Relaxed structures: Fm-3m LiF(100) on I4/mmm OsAl2(001)

5 cells of LiF(100) on 4 of OsAl2(001), with [031] along [010]; the film is strained by +0.4% and +0.4% in the plane and −0.1% along its normal. The learned potential PET-MAD placed the film on the substrate, for up to three pairs of terminations. DFT then relaxed up to 6 Å on each side of the interface, with the rest of the substrate held and the rest of the film rigid, and the same atoms of each slab alone.

The interface (48 Al, 45 F, 45 Li and 24 Os atoms), relaxed in r2SCAN+rVV10:
162
Lattice="6.2982 0 0 0 6.2982 0 0 0 56" pbc="T T F"
Al 0.006 0.002 7.004
Al 3.155 0.002 7.004
Al 0.006 3.151 7.004
Al 3.155 3.151 7.004
Os 1.58 1.575 8.319
Os 4.729 1.575 8.319
Os 1.58 4.724 8.319
Os 4.729 4.724 8.319
Al 0.004 0.001 9.639
Al 3.153 0.001 9.639
Al 0.004 3.15 9.639
Al 3.153 3.15 9.639
Al 1.576 1.575 11.119
Al 4.726 1.575 11.119
Al 1.576 4.724 11.119
Al 4.726 4.724 11.119
Os 0 0 12.424
Os 3.149 0 12.424
Os 0 3.149 12.424
Os 3.149 3.149 12.424
Al 1.575 1.575 13.761
Al 4.724 1.575 13.761
Al 1.575 4.724 13.761
Al 4.724 4.724 13.761
Al 0 0 15.229
Al 3.149 0 15.229
Al 0 3.149 15.229
Al 3.149 3.149 15.229
Os 1.575 1.575 16.566
Os 4.724 1.575 16.566
Os 1.575 4.724 16.566
Os 4.724 4.724 16.566
Al 0 0 17.903
Al 3.149 0 17.903
Al 0 3.149 17.903
Al 3.149 3.149 17.903
Al 1.575 1.575 19.372
Al 4.724 1.575 19.372
Al 1.575 4.724 19.372
Al 4.724 4.724 19.372
Os 0 0 20.709
Os 3.149 0 20.709
Os 0 3.149 20.709
Os 3.149 3.149 20.709
Al 1.575 1.575 22.046
Al 4.724 1.575 22.046
Al 1.575 4.724 22.046
Al 4.724 4.724 22.046
Al 0 0 23.514
Al 3.149 0 23.514
Al 0 3.149 23.514
Al 3.149 3.149 23.514
Os 1.575 1.575 24.851
Os 4.724 1.575 24.851
Os 1.575 4.724 24.851
Os 4.724 4.724 24.851
Al 0.005 0.005 26.194
Al 3.143 0.006 26.192
Al 0.004 3.141 26.195
Al 3.141 3.142 26.193
Al 4.718 4.722 27.645
Al 1.575 1.571 27.678
Al 4.719 1.572 27.659
Al 1.574 4.724 27.657
Os 3.149 0.022 28.974
Os 6.291 3.123 28.957
Os 3.121 3.152 28.964
Os 0.019 6.29 28.963
Al 4.724 4.72 30.248
Al 4.719 1.577 30.297
Al 1.571 4.718 30.292
Al 1.551 1.564 30.454
F 1.524 1.533 32.349
Li 3.378 0.776 33.066
Li 2.092 3.415 33.149
Li 5.718 2.155 33.184
Li 0.707 5.76 33.157
F 5.229 0.207 33.314
F 3.894 2.723 33.335
F 0.144 3.936 33.331
F 2.65 5.281 33.312
Li 4.538 4.601 33.37
Li 5.178 0.215 35.24
F 5.849 2.07 35.244
Li 3.898 2.696 35.248
F 2.013 3.307 35.245
Li 0.155 3.965 35.25
Li 2.644 5.256 35.239
F 0.783 5.904 35.242
F 3.251 0.841 35.254
F 4.545 4.61 35.288
Li 1.406 1.453 35.411
F 5.176 0.201 37.248
F 3.917 2.711 37.248
F 0.141 3.975 37.246
Li 4.545 4.606 37.24
F 2.65 5.234 37.249
Li 3.298 0.818 37.255
F 1.396 1.456 37.283
Li 5.795 2.091 37.254
Li 2.034 3.357 37.253
Li 0.758 5.854 37.254
Li 5.175 0.196 39.238
F 3.285 0.826 39.238
Li 1.396 1.456 39.238
F 5.805 2.085 39.238
Li 3.915 2.715 39.238
F 2.026 3.345 39.238
Li 0.136 3.975 39.238
F 4.545 4.605 39.238
Li 2.656 5.234 39.238
F 0.766 5.864 39.238
F 5.175 0.196 41.22
Li 3.285 0.826 41.22
F 1.396 1.456 41.22
Li 5.805 2.085 41.22
F 3.915 2.715 41.22
Li 2.026 3.345 41.22
F 0.136 3.975 41.22
Li 4.545 4.605 41.22
F 2.656 5.234 41.22
Li 0.766 5.864 41.22
Li 5.175 0.196 43.202
F 3.285 0.826 43.202
Li 1.396 1.456 43.202
F 5.805 2.085 43.202
Li 3.915 2.715 43.202
F 2.026 3.345 43.202
Li 0.136 3.975 43.202
F 4.545 4.605 43.202
Li 2.656 5.234 43.202
F 0.766 5.864 43.202
F 5.175 0.196 45.184
Li 3.285 0.826 45.184
F 1.396 1.456 45.184
Li 5.805 2.085 45.184
F 3.915 2.715 45.184
Li 2.026 3.345 45.184
F 0.136 3.975 45.184
Li 4.545 4.605 45.184
F 2.656 5.234 45.184
Li 0.766 5.864 45.184
Li 5.179 0.197 47.179
F 3.287 0.826 47.168
Li 1.401 1.456 47.179
F 5.806 2.085 47.168
Li 3.92 2.716 47.179
F 2.027 3.345 47.168
Li 0.141 3.976 47.179
F 4.547 4.604 47.168
Li 2.66 5.235 47.179
F 0.768 5.864 47.168
Li 3.287 0.823 49.108
Li 5.806 2.083 49.108
Li 2.027 3.342 49.108
Li 4.547 4.602 49.108
Li 0.768 5.862 49.108
F 5.178 0.197 49.189
F 1.399 1.456 49.189
F 3.918 2.716 49.189
F 0.139 3.975 49.189
F 2.658 5.235 49.189

The strained slab of Fm-3m LiF(100) alone (45 F and 45 Li atoms), relaxed in r2SCAN+rVV10:
90
Lattice="6.2982 0 0 0 6.2982 0 0 0 30.24" pbc="T T F"
Li 2.843 0.605 7.226
F 0.953 1.237 7.165
Li 5.361 1.865 7.223
F 3.472 2.497 7.164
Li 1.586 3.123 7.225
F 5.992 3.756 7.165
Li 4.101 4.385 7.225
F 2.213 5.016 7.165
Li 0.324 5.642 7.224
F 4.732 6.275 7.165
F 2.842 0.607 9.172
Li 0.952 1.237 9.16
F 5.361 1.867 9.172
Li 3.472 2.496 9.162
F 1.583 3.127 9.172
Li 5.99 3.755 9.157
F 4.102 4.386 9.172
Li 2.211 5.014 9.161
F 0.323 5.646 9.172
Li 4.732 6.273 9.16
Li 2.841 0.607 11.154
F 0.952 1.238 11.154
Li 5.361 1.867 11.154
F 3.471 2.498 11.154
Li 1.58 3.126 11.154
F 5.99 3.757 11.154
Li 4.101 4.386 11.154
F 2.211 5.017 11.154
Li 0.321 5.645 11.154
F 4.731 6.276 11.154
F 2.84 0.609 13.14
Li 0.951 1.239 13.14
F 5.36 1.869 13.14
Li 3.47 2.498 13.14
F 1.581 3.128 13.14
Li 5.989 3.758 13.14
F 4.1 4.388 13.14
Li 2.211 5.018 13.14
F 0.321 5.648 13.14
Li 4.73 6.277 13.14
Li 2.84 0.609 15.122
F 0.951 1.239 15.122
Li 5.36 1.869 15.122
F 3.47 2.498 15.122
Li 1.581 3.128 15.122
F 5.989 3.758 15.122
Li 4.1 4.388 15.122
F 2.211 5.018 15.122
Li 0.321 5.648 15.122
F 4.73 6.277 15.122
F 2.84 0.609 17.104
Li 0.951 1.239 17.104
F 5.36 1.869 17.104
Li 3.47 2.498 17.104
F 1.581 3.128 17.104
Li 5.989 3.758 17.104
F 4.1 4.388 17.104
Li 2.211 5.018 17.104
F 0.321 5.648 17.104
Li 4.73 6.277 17.104
Li 2.84 0.609 19.086
F 0.951 1.239 19.086
Li 5.36 1.869 19.086
F 3.47 2.498 19.086
Li 1.581 3.128 19.086
F 5.989 3.758 19.086
Li 4.1 4.388 19.086
F 2.211 5.018 19.086
Li 0.321 5.648 19.086
F 4.73 6.277 19.086
F 2.842 0.609 21.069
Li 0.955 1.24 21.081
F 5.361 1.869 21.069
Li 3.475 2.499 21.081
F 1.582 3.128 21.069
Li 5.994 3.759 21.081
F 4.101 4.388 21.069
Li 2.215 5.019 21.081
F 0.323 5.648 21.069
Li 4.734 6.279 21.081
Li 2.842 0.607 23.009
Li 5.361 1.866 23.009
Li 1.582 3.126 23.009
Li 4.102 4.385 23.009
Li 0.323 5.645 23.009
F 0.954 1.24 23.091
F 3.473 2.499 23.091
F 5.992 3.759 23.091
F 2.213 5.019 23.091
F 4.732 6.278 23.091
